Relaxed surfaces of CoGeMg (P4/nmm)

Miller indices refer to the conventional cell with roughly a = 3.9 Å, c = 6.1 Å. A slab's termination, or an adsorbate's site, needn't be the most stable one. Unless it was free, the lattice is the bulk crystal's, which may come from another functional.

A (001) slab with C added as an adsorbate (CCo16Ge16Mg16, net moment 0.1 μB), relaxed in r2SCAN with the first 24 atoms held:
49
Lattice="7.7141 0 0 0 7.7141 0 0 0 24.3259" pbc="T T F"
Mg 2.893 2.893 6.002
Mg 6.75 2.893 6.002
Mg 2.893 6.75 6.002
Mg 6.75 6.75 6.002
Ge 0.964 0.964 6.449
Ge 4.821 0.964 6.449
Ge 0.964 4.821 6.449
Ge 4.821 4.821 6.449
Co 2.893 0.964 7.861
Co 6.75 0.964 7.861
Co 0.964 2.893 7.861
Co 4.821 2.893 7.861
Co 2.893 4.821 7.861
Co 6.75 4.821 7.861
Co 0.964 6.75 7.861
Co 4.821 6.75 7.861
Ge 2.893 2.893 9.235
Ge 6.75 2.893 9.235
Ge 2.893 6.75 9.235
Ge 6.75 6.75 9.235
Mg 0.964 0.964 9.801
Mg 4.821 0.964 9.801
Mg 0.964 4.821 9.801
Mg 4.821 4.821 9.801
Mg 2.893 2.905 12.031
Mg 6.75 2.893 12.021
Mg 2.893 6.737 12.031
Mg 6.75 6.75 12.021
Ge 0.953 0.964 12.586
Ge 4.832 0.964 12.586
Ge 0.979 4.821 12.606
Ge 4.807 4.821 12.606
Co 2.893 0.964 13.909
Co 6.75 4.821 13.929
Co 6.75 0.964 13.973
Co 0.961 2.889 13.96
Co 4.825 2.889 13.96
Co 2.893 4.821 14.031
Co 0.961 6.754 13.96
Co 4.825 6.754 13.96
Ge 2.893 2.791 15.346
Ge 6.75 2.917 15.34
Ge 6.75 6.726 15.34
Ge 2.893 6.851 15.346
Mg 0.946 4.821 15.78
Mg 4.839 4.821 15.78
Mg 0.811 0.964 15.96
Mg 4.974 0.964 15.96
C 2.893 0.964 16.277

A (001) slab with CH3 added as an adsorbate (CCo16Ge16H3Mg16), relaxed in r2SCAN with the first 24 atoms held:
52
Lattice="7.7141 0 0 0 7.7141 0 0 0 24.3259" pbc="T T F"
Mg 2.893 2.893 6.002
Mg 6.75 2.893 6.002
Mg 2.893 6.75 6.002
Mg 6.75 6.75 6.002
Ge 0.964 0.964 6.449
Ge 4.821 0.964 6.449
Ge 0.964 4.821 6.449
Ge 4.821 4.821 6.449
Co 2.893 0.964 7.861
Co 6.75 0.964 7.861
Co 0.964 2.893 7.861
Co 4.821 2.893 7.861
Co 2.893 4.821 7.861
Co 6.75 4.821 7.861
Co 0.964 6.75 7.861
Co 4.821 6.75 7.861
Ge 2.893 2.893 9.235
Ge 6.75 2.893 9.235
Ge 2.893 6.75 9.235
Ge 6.75 6.75 9.235
Mg 0.964 0.964 9.801
Mg 4.821 0.964 9.801
Mg 0.964 4.821 9.801
Mg 4.821 4.821 9.801
Mg 2.881 2.883 12.02
Mg 6.758 2.883 12.02
Mg 2.881 6.76 12.02
Mg 6.758 6.76 12.02
Ge 0.963 0.964 12.604
Ge 4.819 0.964 12.596
Ge 0.963 4.821 12.596
Ge 4.819 4.821 12.575
Co 4.818 2.9 13.934
Co 2.898 4.821 13.935
Co 6.741 4.821 13.934
Co 4.818 6.743 13.934
Co 2.882 0.964 13.985
Co 6.757 0.964 13.984
Co 0.962 2.884 13.984
Co 0.962 6.759 13.984
Ge 2.897 2.9 15.324
Ge 6.74 2.9 15.322
Ge 2.897 6.743 15.324
Ge 6.74 6.743 15.322
Mg 4.819 0.964 15.807
Mg 0.962 4.821 15.806
Mg 4.818 4.821 15.818
Mg 0.963 0.964 16.15
C 1 0.964 18.274
H 0.499 0.085 18.69
H 2.023 0.964 18.664
H 0.499 1.844 18.69
